Relaxed surfaces of RaSn2O5 (P-1)

Miller indices refer to the conventional cell with roughly a = 5.4 Å, b = 8.5 Å, c = 7.6 Å, alpha = 57.2°, beta = 107.1°, gamma = 109.1°. A slab's termination, or an adsorbate's site, needn't be the most stable one. Unless it was free, the lattice is the bulk crystal's, which may come from another functional.

A (12-1) slab (50 O, 10 Ra and 20 Sn atoms), relaxed in r2SCAN:
80
Lattice="7.8403 0 0 -1.8116 15.7369 0 0 0 25.6215" pbc="T T F"
Ra 1.496 7.916 8.037
O 3.919 9.22 8.009
O 5.228 15.49 7.987
O 4.068 2.081 8.211
O 3.429 12.127 8.249
O 3.65 6.442 8.386
O 6.925 6.623 8.457
Sn 5.167 7.64 8.54
O 6.478 9.405 8.54
Sn 4.972 10.853 8.507
O 7.359 2.503 8.611
O 6.058 12.589 8.587
Ra 1.937 0.345 8.737
Sn 5.745 1.23 8.711
Sn 4.294 13.897 8.71
O 2.823 15.176 9.134
Ra 3.547 4.039 9.876
Sn 7.418 3.087 10.545
Sn -0.674 6.249 10.48
O -0.035 11.154 10.531
O 6.027 4.634 10.616
O 0.866 4.883 10.633
O 5.564 7.703 10.558
O 0.507 8.072 10.595
O 5.13 10.756 10.569
O 5.9 1.729 10.701
Sn -1.077 9.455 10.676
Sn -1.387 12.649 10.729
O 4.654 13.578 10.669
O 1.387 2.028 10.773
O -0.088 14.204 10.767
Ra 2.441 11.701 11.108
Ra 3.839 15.49 12.357
O -0.431 6.381 12.594
O 2.225 6.638 12.628
O -0.089 3.232 12.704
O -0.936 9.165 12.652
Sn 1.496 1.864 12.788
Sn 1.088 4.975 12.833
Sn 0.843 8.109 12.81
O 2.123 9.702 12.845
O -1.351 12.874 12.776
Sn -0.071 14.467 12.812
O 2.672 3.607 12.918
O 0.359 0.202 12.994
O 3.015 0.458 13.027
O 1.708 13.411 12.969
Ra 4.773 7.087 13.265
Ra 6.171 10.875 14.514
O 1.197 4.811 14.849
O 4.524 5.11 14.921
O 0.86 8.372 14.855
Sn 2.159 9.927 14.893
Sn 1.849 13.121 14.945
O 1.718 1.957 14.988
O 4.397 2.205 15.005
O 3.959 8.999 14.953
O 0.265 14.504 15.026
Sn 3.257 0.59 15.141
Sn 3.007 3.753 15.077
O 0.808 11.423 15.09
O 3.483 11.82 15.053
O 3.048 14.873 15.063
Ra 6.877 2.8 15.745
O 5.79 7.4 16.487
Sn 4.679 5.609 16.911
Ra 0.647 6.494 16.885
Sn 4.319 8.679 16.911
O 3.065 4.336 17.011
O 2.554 9.988 17.034
Sn 3.64 11.723 17.114
O 2.134 13.171 17.081
Sn 3.446 14.936 17.082
O 3.499 0.216 17.165
O 6.774 0.397 17.235
O 6.357 4.758 17.411
O 5.184 10.449 17.373
O 3.385 7.087 17.635
O 4.694 13.356 17.613
Ra -0.724 14.66 17.585

A (12-1) slab (50 O, 10 Ra and 20 Sn atoms), relaxed in r2SCAN:
80
Lattice="7.8403 0 0 -1.8116 15.7369 0 0 0 27.1436" pbc="T T F"
O 7.332 0.177 7.856
O 4.059 2.232 8.012
O 7.221 2.964 8.241
O 6.004 12.845 8.203
O 2.974 15.223 8.239
Sn 5.827 1.489 8.318
Ra 2.141 0.276 8.424
Sn 4.642 14.218 8.385
Ra 3.509 4.085 9.722
O 5.675 7.711 10.038
O -0.113 11.029 9.973
Sn 7.448 3.204 10.214
O 6.004 1.736 10.345
O 6.02 4.76 10.312
Sn 6.333 12.534 10.279
O 4.51 13.628 10.288
O -0.083 14.089 10.331
O 1.451 2.148 10.353
O 0.842 4.991 10.373
Sn -0.692 6.383 10.395
O 0.457 8.099 10.421
Sn 6.602 9.459 10.485
O 5.137 10.822 10.6
Ra 2.453 11.543 10.671
Ra 3.918 15.437 12.11
O -0.037 3.245 12.34
O -1.389 12.912 12.336
Sn 1.579 1.861 12.365
O 2.212 6.67 12.371
Sn -0.033 14.414 12.354
O 0.431 0.215 12.509
O -0.452 6.36 12.464
Sn 0.827 8.158 12.539
O -0.988 9.137 12.454
O 3.068 0.442 12.601
O 2.715 3.653 12.564
Sn 1.12 4.999 12.573
O 2.111 9.73 12.567
O 1.757 13.358 12.567
Ra 4.719 7.109 13.025
Ra 6.091 11.018 14.119
O 1.713 1.949 14.543
O 4.35 2.175 14.634
O 1.213 4.769 14.576
O 0.859 8.397 14.577
Sn 2.142 9.97 14.605
Sn 1.85 13.128 14.571
O 0.255 14.475 14.579
O 3.958 8.99 14.689
O 3.422 11.767 14.68
Sn 3.202 0.53 14.779
Sn 3.003 3.714 14.79
O 4.358 5.215 14.807
O 0.758 11.457 14.773
O 3.007 14.882 14.804
Ra 6.892 2.69 15.034
Ra 0.517 6.584 16.472
O 5.673 7.305 16.544
Sn 4.208 8.668 16.659
O 2.513 10.028 16.723
Sn 3.662 11.744 16.749
O 3.33 0.242 16.791
O 6.618 0.655 16.799
O 3.053 4.039 16.813
O 2.128 13.137 16.771
O 4.79 13.368 16.832
O 6.3 4.499 16.856
Sn 4.477 5.593 16.865
Sn 3.362 14.923 16.929
O 5.136 10.417 17.105
O 3.083 7.098 17.171
Ra -0.539 14.042 17.421
Ra 2.641 2.115 18.72
Sn 6.794 0.902 18.826
Sn 6.168 3.909 18.758
O -0.004 2.905 18.904
O 4.806 5.282 18.941
O 3.59 15.163 18.903
O 0.722 0.158 19.132
O 5.29 2.214 19.287

A (12-1) slab (80 O, 16 Ra and 32 Sn atoms), relaxed in r2SCAN with the first 48 atoms held:
128
Lattice="7.8403 0 0 -1.8116 15.7369 0 0 0 32.1987" pbc="T T F"
O 0.43 0.178 12.884
O 3.066 0.458 12.927
O 2.662 3.65 12.918
Sn 1.043 4.993 12.874
Sn 0.782 8.167 12.857
O 2.185 9.655 12.927
O 1.806 13.395 12.942
Ra 4.661 7.16 13.277
Ra 6.149 10.967 14.537
O 1.715 1.932 14.887
O 4.351 2.212 14.93
O 1.164 4.732 14.872
O 0.785 8.472 14.887
Sn 1.927 13.135 14.94
O 0.308 14.477 14.896
Sn 2.979 3.719 15.049
Sn 2.188 9.96 14.957
Sn 3.241 0.544 15.067
O 4.382 5.206 15.119
O 4.003 8.946 15.134
O 0.816 11.466 15.076
O 3.452 11.746 15.119
O 3.048 14.938 15.11
Ra 6.859 2.711 15.469
Ra 0.507 6.519 16.73
O 3.362 0.284 17.065
O 2.983 4.023 17.079
Sn 4.386 5.511 17.15
Sn 4.124 8.686 17.132
O 2.506 10.028 17.088
O 2.102 13.22 17.08
O 4.737 13.5 17.122
Sn 3.366 15.007 17.242
O 6.58 0.758 17.312
O 6.201 4.497 17.326
O 3.014 7.017 17.269
O 5.65 7.297 17.312
O 5.246 10.489 17.303
Sn 3.627 11.832 17.259
Ra -0.596 13.999 17.661
Ra 2.704 2.07 18.922
Sn 6.583 1.062 19.342
Sn 6.322 4.237 19.325
O 4.703 5.58 19.281
O 4.299 8.772 19.272
O -0.905 9.052 19.315
O 3.748 11.572 19.257
O 3.369 15.311 19.272
O 3.889 9.216 8.025
O 5.251 15.5 7.984
Ra 1.455 7.912 8.079
O 4.074 2.09 8.219
O 3.43 12.133 8.219
O 3.616 6.443 8.409
O 6.89 6.615 8.51
O 6.454 9.382 8.54
Sn 4.96 10.849 8.486
O 6.067 12.571 8.546
O 7.334 2.546 8.597
Sn 5.135 7.636 8.561
Ra 1.965 0.335 8.72
Sn 5.754 1.234 8.709
Sn 4.303 13.899 8.678
O 2.829 15.177 9.083
Ra 3.523 4.044 9.868
Sn 7.41 3.099 10.536
Sn 7.117 6.257 10.538
O 5.118 10.766 10.547
O -0.03 11.125 10.501
O 5.517 7.714 10.589
O 0.466 8.075 10.65
O 4.673 13.571 10.629
O 5.935 1.697 10.703
O 1.415 2.085 10.716
O 5.998 4.627 10.657
O 0.836 4.924 10.679
Sn 6.728 9.461 10.682
Sn -1.361 12.648 10.681
O -0.015 14.159 10.709
Ra 2.449 11.663 11.109
Ra 3.899 15.439 12.368
Sn 1.543 1.855 12.718
O -0.08 3.214 12.683
O -0.497 6.395 12.67
O 2.148 6.671 12.716
O -0.99 9.204 12.668
O -1.317 12.874 12.714
Sn 0.004 14.437 12.76
Sn 5.549 10.53 19.439
O 0.515 0.025 19.531
O 5.217 2.559 19.483
O 0.022 2.835 19.529
O -0.395 6.016 19.516
Sn 5.822 7.375 19.481
O -0.97 12.092 19.485
Ra 1.655 9.528 19.831
Ra 3.105 13.303 21.09
O 6.899 1.155 21.549
O 6.529 4.306 21.52
O 1.368 4.603 21.542
O 5.95 7.145 21.483
O 1.43 7.533 21.495
O 5.568 10.808 21.49
Sn -0.925 12.319 21.517
Sn -1.175 15.506 21.516
O 1.849 1.516 21.61
O 0.88 11.395 21.57
Sn 0.248 2.973 21.66
Sn -0.045 6.131 21.663
O 5.584 13.842 21.698
O 0.435 14.2 21.652
Ra 3.843 5.186 22.331
O 2.725 9.79 23.116
Sn 1.612 7.996 23.49
Ra 5.4 8.894 23.478
Sn 1.25 11.067 23.52
Sn 2.23 1.594 23.638
O 0.031 6.683 23.602
O 0.475 2.615 23.689
O -0.513 12.396 23.653
Sn 0.594 14.118 23.713
O -0.9 15.584 23.658
O 3.75 2.787 23.789
O 3.291 7.14 23.98
O 2.124 12.834 23.98
Ra 5.91 1.317 24.12
O 3.476 0.014 24.174
O 0.303 9.466 24.215
